Relaxed structures from a DFT study of the aqueous equilibrium C2H4O2 ⇌ C2H3O2⁻ + H⁺; ligand, in any protonation state: acetate

They can include metastable forms and fragments. Learned potentials proposed many of the starting structures.

A dissolved species (2 C, 4 H and 2 O atoms, singlet), relaxed in B3LYP-D4 in a continuum of water:
8
pbc="F F F"
O 0.85 0.772 0.962
C -0.155 0.548 0.104
C -0.143 -0.844 -0.452
O -0.973 1.411 -0.17
H -0.214 -1.568 0.375
H -0.978 -0.983 -1.147
H 0.813 -1.025 -0.967
H 0.799 1.688 1.295

A dissolved species (2 C, 4 H and 2 O atoms, singlet), relaxed in B3LYP-D4 in a continuum of water:
8
pbc="F F F"
O 0.757 1.105 -0.924
C -0.355 0.578 -0.386
C -0.178 -0.627 0.492
O -1.425 1.103 -0.64
H 0.488 -0.375 1.333
H -1.149 -0.966 0.87
H 0.306 -1.433 -0.083
H 1.557 0.616 -0.663

A dissolved species with 12 outer waters (2 C, 28 H and 14 O atoms, singlet), relaxed in B3LYP-D4 in a continuum of water:
44
pbc="F F F"
O 1.723 -1.199 -1.967
C 1.025 -1.508 -3.049
C 1.878 -1.77 -4.256
O -0.202 -1.571 -3.057
H 2.6 -2.569 -4.029
H 1.257 -2.054 -5.113
H 2.456 -0.864 -4.494
H 1.153 -0.992 -1.136
O 0.032 1.168 3.284
H 0.464 1.502 2.462
H 0.18 0.198 3.249
O 1.063 1.914 0.835
H 1.994 2.096 0.555
H 0.481 2.525 0.318
O -1.985 -0.767 -1.067
H -2.467 -1.534 -0.666
H -1.454 -1.109 -1.819
O 0.42 -0.621 0.173
H 0.649 0.324 0.393
H -0.519 -0.606 -0.144
O 3.642 2.31 0.001
H 4.289 2.151 0.704
H 3.826 1.617 -0.682
O -2.585 -1.685 2.746
H -1.608 -1.783 2.793
H -2.714 -0.71 2.723
O -2.783 1.699 -0.088
H -2.523 0.847 -0.503
H -2.747 1.522 0.881
O -3.242 -2.743 0.329
H -3.057 -2.37 1.232
H -4.207 -2.746 0.247
O -2.598 1.116 2.622
H -1.65 1.215 2.91
H -3.123 1.635 3.25
O 0.202 -1.598 2.714
H 0.366 -1.368 1.765
H 0.855 -2.275 2.946
O 4.032 0.439 -1.977
H 3.273 -0.181 -1.999
H 4.811 -0.124 -1.852
O -0.731 3.397 -0.598
H -1.521 2.819 -0.42
H -0.954 4.258 -0.215

A dissolved species with 12 outer waters (2 C, 28 H and 14 O atoms, singlet), relaxed in B3LYP-D4 in a continuum of water:
44
pbc="F F F"
O -0.072 -1.528 0.392
C -0.644 -1.598 -0.791
C -0.546 -2.944 -1.442
O -1.203 -0.63 -1.312
H -0.944 -3.713 -0.763
H -1.089 -2.955 -2.394
H 0.517 -3.176 -1.615
H -0.136 -0.599 0.832
O -0.088 -2.321 4.146
H -0.371 -3.033 3.553
H -0.719 -1.579 3.971
O 2.046 2.044 -1.626
H 1.092 2.054 -1.354
H 2.052 1.625 -2.5
O 2.501 -1.529 3.493
H 1.585 -1.823 3.712
H 2.632 -1.786 2.551
O -2.481 -0.458 -3.738
H -1.8 -0.403 -4.425
H -1.984 -0.593 -2.897
O -2.37 3.676 -1.934
H -1.942 4.301 -2.538
H -2.897 3.072 -2.517
O 3.526 0.69 0.201
H 3.01 1.174 -0.497
H 4.456 0.915 0.048
O -1.727 -0.161 3.675
H -1.273 0.247 2.899
H -2.612 -0.396 3.357
O 2.782 -1.956 0.724
H 3.081 -1.05 0.48
H 1.826 -1.947 0.531
O 2.272 1.102 2.65
H 2.373 0.209 3.062
H 2.802 1.039 1.823
O -0.177 0.739 1.607
H -0.337 1.408 0.902
H 0.724 0.93 1.993
O -3.84 1.91 -3.414
H -3.344 1.068 -3.575
H -4.098 2.225 -4.293
O -0.542 2.005 -0.776
H -1.191 2.637 -1.177
H -0.85 1.106 -1.026

A dissolved species with 12 outer waters (2 C, 28 H and 14 O atoms, singlet), relaxed in B3LYP-D4 in a continuum of water:
44
pbc="F F F"
O 0.503 -3.751 2.45
C -0.318 -3.371 1.501
C -1.347 -4.396 1.124
O -0.24 -2.264 0.956
H -1.831 -4.795 2.027
H -2.093 -3.966 0.446
H -0.838 -5.236 0.624
H 1.187 -3.02 2.723
O 1.781 -0.572 0.011
H 1.681 0.275 0.507
H 1.134 -1.18 0.431
O -3.108 1.021 0.375
H -3.163 0.948 1.34
H -2.307 1.576 0.203
O 1.276 1.792 1.354
H 1.926 2.51 1.389
H 0.525 2.121 0.791
O -0.791 2.333 -0.292
H -0.518 1.669 -0.972
H -0.876 3.195 -0.773
O -1.301 3.716 -4.245
H -2.218 3.468 -4.438
H -0.786 2.871 -4.311
O -0.041 0.253 -1.948
H 0.706 -0.062 -1.389
H -0.802 -0.323 -1.682
O -2.076 -1.246 -0.885
H -1.496 -1.682 -0.222
H -2.506 -0.508 -0.393
O 2.204 -2.045 3.284
H 2.904 -1.887 2.604
H 1.744 -1.175 3.402
O 4.015 -1.547 1.255
H 4.32 -2.356 0.816
H 3.279 -1.205 0.687
O -1.1 4.661 -1.689
H -0.321 5.238 -1.664
H -1.162 4.351 -2.629
O 0.226 1.456 -4.362
H 0.135 0.949 -3.516
H -0.028 0.836 -5.062
O 0.86 0.32 3.636
H -0.09 0.142 3.71
H 0.953 0.884 2.831

A dissolved species (2 C, 3 H and 2 O atoms, charge -1, singlet), relaxed in B3LYP-D4 in a continuum of water:
7
pbc="F F F"
O 0.879 -0.742 1.437
C 0.286 -0.755 0.318
C -0.194 0.577 -0.254
O 0.038 -1.806 -0.344
H -0.218 0.557 -1.353
H 0.431 1.413 0.093
H -1.223 0.756 0.102

A dissolved species with 12 outer waters (2 C, 27 H and 14 O atoms, charge -1, singlet), relaxed in B3LYP-D4 in a continuum of water:
43
pbc="F F F"
O 0.768 1.759 1.219
C 0.486 1.832 -0.01
C 0.767 3.122 -0.753
O -0.002 0.86 -0.669
H 1.747 3.024 -1.25
H 0.812 3.98 -0.071
H 0.014 3.294 -1.534
O 2.011 3.761 2.513
H 1.542 3.021 2.039
H 2.443 3.339 3.271
O -2.431 -0.429 -0.244
H -1.572 0.047 -0.315
H -2.212 -1.359 -0.477
O -1.64 -3.055 -0.717
H -1.656 -3.435 0.196
H -2.051 -3.708 -1.302
O 0.808 -1.773 -0.897
H -0.05 -2.256 -0.922
H 0.555 -0.835 -0.727
O -0.26 0.83 -3.39
H -0.139 0.931 -2.413
H 0.25 0.017 -3.599
O 1.279 -1.531 -3.615
H 1.161 -1.695 -2.647
H 0.822 -2.266 -4.05
O -1.478 -3.603 1.94
H -1.919 -4.289 2.461
H -1.853 -2.731 2.24
O 3.793 4.781 0.664
H 4.475 5.257 1.16
H 3.185 4.423 1.356
O -2.264 -1.073 2.506
H -1.353 -0.741 2.711
H -2.418 -0.779 1.579
O 1.203 -2.712 1.728
H 1.174 -2.405 0.794
H 0.338 -3.157 1.855
O 0.345 -0.321 2.92
H 0.736 -1.135 2.527
H 0.5 0.392 2.25
O -2.966 0.204 -3.017
H -2.032 0.416 -3.246
H -2.918 -0.002 -2.061

A dissolved species with 12 outer waters (2 C, 27 H and 14 O atoms, charge -1, singlet), relaxed in B3LYP-D4 in a continuum of water:
43
pbc="F F F"
O -1.394 0.224 -0.097
C -1.829 -0.9 -0.49
C -2.697 -1.71 0.447
O -1.526 -1.397 -1.617
H -3.482 -2.243 -0.106
H -3.138 -1.08 1.231
H -2.055 -2.468 0.927
O 2.465 -0.801 -2.292
H 2.568 -0.134 -1.577
H 1.663 -0.49 -2.778
O 2.351 1.226 -0.273
H 1.569 1.581 -0.766
H 1.932 0.647 0.409
O -1.904 2.093 1.895
H -1.271 1.843 2.605
H -1.82 1.37 1.233
O 1.129 -2.912 1.409
H 1.089 -2.962 0.417
H 2.007 -3.246 1.646
O 0.918 -2.879 -1.301
H 0.045 -2.458 -1.438
H 1.555 -2.192 -1.617
O -0.366 4.029 0.583
H 0.535 3.884 0.951
H -0.94 3.4 1.081
O 0.005 2.126 -1.434
H -0.146 2.906 -0.851
H -0.528 1.407 -1.007
O -2.471 -3.834 -2.439
H -2.141 -2.958 -2.122
H -1.699 -4.251 -2.848
O 0.039 0.022 -3.391
H -0.543 -0.471 -2.759
H 0.046 0.928 -3.03
O 0.862 -0.196 1.561
H 0.05 -0.06 1.027
H 0.991 -1.178 1.578
O 0.075 1.263 3.726
H 0.46 0.695 3.013
H 0.719 1.976 3.854
O 2.246 3.448 1.439
H 2.244 3.092 2.34
H 2.387 2.662 0.859

A dissolved species with 12 outer waters (2 C, 27 H and 14 O atoms, charge -1, singlet), relaxed in B3LYP-D4 in a continuum of water:
43
pbc="F F F"
O 2.018 1.029 1.968
C 0.82 1.121 1.586
C 0.118 2.461 1.621
O 0.156 0.123 1.154
H -0.235 2.707 0.608
H 0.774 3.259 1.988
H -0.772 2.388 2.265
O -2.249 -2.556 0.306
H -1.408 -2.649 0.811
H -2.421 -1.585 0.324
O -2.419 0.237 0.369
H -1.472 0.273 0.664
H -2.417 0.626 -0.542
O 3.471 -1.222 1.664
H 2.909 -0.409 1.786
H 4.359 -0.959 1.949
O 0.239 -2.549 1.639
H 0.91 -2.946 1.064
H 0.342 -1.574 1.505
O -1.047 -2.469 -2.197
H -1.524 -2.592 -1.341
H -0.316 -1.847 -1.961
O -2.377 1.317 -2.158
H -1.427 1.535 -2.301
H -2.544 0.541 -2.743
O -2.801 -0.986 -3.643
H -2.479 -0.942 -4.556
H -2.145 -1.561 -3.164
O -3.738 1.919 2.087
H -4.68 1.705 2.011
H -3.29 1.305 1.453
O 3.35 -1.813 -0.99
H 3.44 -1.641 -0.016
H 3.306 -2.778 -1.074
O 0.358 1.792 -2.453
H 0.629 1.85 -3.382
H 0.664 0.901 -2.148
O 0.898 -0.665 -1.403
H 1.793 -1.079 -1.317
H 0.641 -0.437 -0.481
O 3.422 3.108 3.041
H 4.24 2.698 3.357
H 2.902 2.362 2.649
